Relaxed structures from a DFT study of gaseous IrCp(CO)2; name: dicarbonyl(cyclopentadienyl)iridium

They can include metastable forms and fragments. An ion may have rearranged or come apart. Learned potentials proposed many of the starting structures.

The cation of IrCp(CO)2 (7 C, 5 H, 1 Ir and 2 O atoms, charge +1, doublet), relaxed in ωB97X-D3(BJ):
15
pbc="F F F"
Ir -0.307 0.412 -0.648
C 0.307 0.206 1.485
C -0.887 -0.568 1.244
C -0.564 -1.606 0.316
C 0.793 -1.42 -0.094
C 1.342 -0.319 0.661
H 0.398 1.051 2.168
H -1.848 -0.431 1.741
H -1.252 -2.36 -0.069
H 1.34 -2.048 -0.798
H 2.365 0.054 0.601
C 0.627 0.936 -2.256
O 1.222 1.222 -3.173
C -1.44 1.977 -0.623
O -2.097 2.894 -0.555

The anion of IrCp(CO)2 (7 C, 5 H, 1 Ir and 2 O atoms, charge -1, doublet), relaxed in ωB97X-D3(BJ):
15
pbc="F F F"
Ir -0.276 0.654 -0.777
C -0.586 -1.472 0.457
C 0.708 -1.377 -0.146
C 1.475 -0.429 0.603
C 0.666 0.02 1.687
C -0.595 -0.617 1.597
H -1.399 -2.123 0.134
H 1.068 -1.97 -0.988
H 2.51 -0.146 0.411
H 0.944 0.79 2.41
H -1.456 -0.425 2.24
C -0.167 0.632 -2.595
O -0.199 0.825 -3.752
C -1.092 2.292 -0.586
O -1.602 3.345 -0.694
